Relaxed surfaces of Sn4Ni3InSb (P-3m1)

Miller indices refer to the conventional cell with roughly a = 4.4 Å, c = 21.6 Å. A slab's termination, or an adsorbate's site, needn't be the most stable one. Unless it was free, the lattice is the bulk crystal's, which may come from another functional.

A (0001) slab with OH added as an adsorbate (HIn6Ni18OSb6Sn24), relaxed in r2SCAN with the first 27 atoms held:
56
Lattice="0 7.6231 0 -6.6018 3.8116 0 0 0 33.8918" pbc="T T F"
Sb -4.401 2.541 5.921
Sb 0 2.541 5.921
Sb -2.201 6.353 5.921
Ni -2.201 1.271 6.785
Ni -4.401 5.082 6.785
Ni 0 5.082 6.785
In 0 0 7.605
In -2.201 3.812 7.605
In -4.401 7.623 7.605
Sn -2.201 1.271 9.412
Sn -4.401 5.082 9.412
Sn 0 5.082 9.412
Ni 0 0 10.345
Ni -2.201 3.812 10.345
Ni -4.401 7.623 10.345
Sn -4.401 2.541 11.204
Sn 0 2.541 11.204
Sn -2.201 6.353 11.204
Sn 0 0 13.015
Sn -2.201 3.812 13.015
Sn -4.401 7.623 13.015
Ni -4.401 2.541 13.903
Ni 0 2.541 13.903
Ni -2.201 6.353 13.903
Sn -2.201 1.271 14.792
Sn -4.401 5.082 14.792
Sn 0 5.082 14.792
Sn 0 2.543 16.597
Sn -2.198 6.351 16.597
Sn -4.403 10.163 16.597
Ni -2.201 1.27 17.486
Ni -4.401 5.082 17.486
Ni 0 5.082 17.515
Sn 0 0.008 18.393
Sn -2.207 3.807 18.393
Sn -4.394 7.619 18.392
Sn -2.2 1.27 20.201
Sn -4.401 5.082 20.201
Sn 0 5.082 20.192
Ni 0 0.012 21.056
Ni -2.21 3.805 21.056
Ni -4.391 7.617 21.053
Sn -2.177 6.339 22.018
Sn -6.601 6.382 22.021
Sn -4.426 10.148 22.021
In -2.253 3.777 23.801
In -6.598 3.874 23.801
In -4.348 7.592 23.802
Ni -2.179 6.34 24.632
Ni -6.598 6.376 24.637
Ni -4.419 10.149 24.637
Sb -2.198 1.27 25.532
Sb -4.399 5.08 25.532
Sb -0.016 5.091 25.461
O -0.138 5.162 27.447
H -5.982 8.536 27.852

A (0001) slab with OH added as an adsorbate (HIn6Ni18OSb6Sn24), relaxed in r2SCAN with the first 27 atoms held:
56
Lattice="0 7.6231 0 -6.6018 3.8116 0 0 0 33.8918" pbc="T T F"
Sb -4.401 2.541 5.921
Sb 0 2.541 5.921
Sb -2.201 6.353 5.921
Ni -2.201 1.271 6.785
Ni -4.401 5.082 6.785
Ni 0 5.082 6.785
In 0 0 7.605
In -2.201 3.812 7.605
In -4.401 7.623 7.605
Sn -2.201 1.271 9.412
Sn -4.401 5.082 9.412
Sn 0 5.082 9.412
Ni 0 0 10.345
Ni -2.201 3.812 10.345
Ni -4.401 7.623 10.345
Sn -4.401 2.541 11.204
Sn 0 2.541 11.204
Sn -2.201 6.353 11.204
Sn 0 0 13.015
Sn -2.201 3.812 13.015
Sn -4.401 7.623 13.015
Ni -4.401 2.541 13.903
Ni 0 2.541 13.903
Ni -2.201 6.353 13.903
Sn -2.201 1.271 14.792
Sn -4.401 5.082 14.792
Sn 0 5.082 14.792
Sn -0.001 2.542 16.597
Sn -2.2 6.351 16.596
Sn -4.402 10.163 16.6
Ni -4.405 5.084 17.488
Ni -0.006 5.079 17.494
Ni -2.201 8.889 17.488
Sn -6.6 3.814 18.398
Sn -2.209 3.807 18.388
Sn -4.398 7.623 18.398
Sn -2.191 1.269 20.2
Sn -4.395 5.091 20.199
Sn -0.005 5.078 20.19
Ni -2.226 3.796 21.04
Ni -6.583 3.822 21.071
Ni -4.383 7.633 21.077
Sn -2.17 6.35 22.011
Sn -6.589 6.375 22.008
Sn -4.414 10.158 22.044
In -6.558 3.846 23.797
In -2.274 3.765 23.753
In -4.346 7.642 23.799
Ni -6.563 6.396 24.621
Ni -2.143 6.359 24.626
Ni -4.423 10.144 24.717
Sb -2.104 1.257 25.522
Sb -0.103 5.008 25.492
Sb -4.357 5.165 25.519
O -4.99 9.637 26.596
H -5.24 10.417 27.111

A (0001) slab with CO2H added as an adsorbate (CHIn6Ni18O2Sb6Sn24), relaxed in r2SCAN with the first 27 atoms held:
58
Lattice="0 7.6231 0 -6.6018 3.8116 0 0 0 33.8918" pbc="T T F"
Sb -4.401 2.541 5.921
Sb 0 2.541 5.921
Sb -2.201 6.353 5.921
Ni -2.201 1.271 6.785
Ni -4.401 5.082 6.785
Ni 0 5.082 6.785
In 0 0 7.605
In -2.201 3.812 7.605
In -4.401 7.623 7.605
Sn -2.201 1.271 9.412
Sn -4.401 5.082 9.412
Sn 0 5.082 9.412
Ni 0 0 10.345
Ni -2.201 3.812 10.345
Ni -4.401 7.623 10.345
Sn -4.401 2.541 11.204
Sn 0 2.541 11.204
Sn -2.201 6.353 11.204
Sn 0 0 13.015
Sn -2.201 3.812 13.015
Sn -4.401 7.623 13.015
Ni -4.401 2.541 13.903
Ni 0 2.541 13.903
Ni -2.201 6.353 13.903
Sn -2.201 1.271 14.792
Sn -4.401 5.082 14.792
Sn 0 5.082 14.792
Sn -4.402 2.541 16.597
Sn 0 2.541 16.601
Sn -2.201 6.352 16.597
Ni -4.398 5.078 17.489
Ni -0.002 5.087 17.489
Ni -2.204 8.892 17.495
Sn -0.001 0.004 18.397
Sn -2.198 3.809 18.396
Sn -4.404 7.622 18.396
Sn -2.199 1.272 20.201
Sn -4.399 5.081 20.193
Sn 0 5.085 20.193
Ni -0.002 0.03 21.065
Ni -2.175 3.795 21.064
Ni -4.416 7.614 21.058
Sn -2.204 6.346 21.994
Sn -4.409 10.165 21.994
Sn -6.592 6.358 22.07
In -0.029 0.092 23.807
In -2.135 3.741 23.807
In -4.456 7.592 23.804
Ni -2.226 6.331 24.561
Ni -4.433 10.154 24.561
Ni -6.546 6.385 25.015
Sb -4.299 4.976 25.491
Sb -0.04 5.224 25.491
Sb -2.341 8.813 25.524
C -6.449 6.436 26.95
O -5.364 7.07 27.505
O -0.67 2.139 27.698
H -5.468 7.006 28.47

A (0001) slab with CO2H added as an adsorbate (CHIn6Ni18O2Sb6Sn24), relaxed in r2SCAN with the first 27 atoms held:
58
Lattice="0 7.6231 0 -6.6018 3.8116 0 0 0 33.8918" pbc="T T F"
Sb -4.401 2.541 5.921
Sb 0 2.541 5.921
Sb -2.201 6.353 5.921
Ni -2.201 1.271 6.785
Ni -4.401 5.082 6.785
Ni 0 5.082 6.785
In 0 0 7.605
In -2.201 3.812 7.605
In -4.401 7.623 7.605
Sn -2.201 1.271 9.412
Sn -4.401 5.082 9.412
Sn 0 5.082 9.412
Ni 0 0 10.345
Ni -2.201 3.812 10.345
Ni -4.401 7.623 10.345
Sn -4.401 2.541 11.204
Sn 0 2.541 11.204
Sn -2.201 6.353 11.204
Sn 0 0 13.015
Sn -2.201 3.812 13.015
Sn -4.401 7.623 13.015
Ni -4.401 2.541 13.903
Ni 0 2.541 13.903
Ni -2.201 6.353 13.903
Sn -2.201 1.271 14.792
Sn -4.401 5.082 14.792
Sn 0 5.082 14.792
Sn -4.401 2.541 16.597
Sn -6.599 6.356 16.597
Sn -2.196 6.353 16.597
Ni -2.198 1.272 17.489
Ni -4.398 5.084 17.489
Ni -6.599 8.895 17.513
Sn -6.599 3.819 18.393
Sn -2.201 3.811 18.394
Sn -4.393 7.622 18.393
Sn -2.195 1.274 20.204
Sn -4.395 5.085 20.204
Sn -6.595 8.897 20.191
Ni -6.596 3.823 21.056
Ni -2.199 3.812 21.059
Ni -4.388 7.622 21.057
Sn -2.174 6.345 22.017
Sn -6.594 6.379 22.016
Sn -4.415 10.156 22.019
In -2.242 3.787 23.806
In -6.591 3.87 23.802
In -4.345 7.604 23.803
Ni -6.594 6.367 24.629
Ni -2.184 6.352 24.63
Ni -4.405 10.162 24.644
Sb -6.594 8.899 25.446
Sb -2.191 1.279 25.537
Sb -4.389 5.086 25.537
H -4.947 9.841 27.614
C -6.592 8.885 27.713
O -0.872 4.555 28.32
O -5.547 9.484 28.29
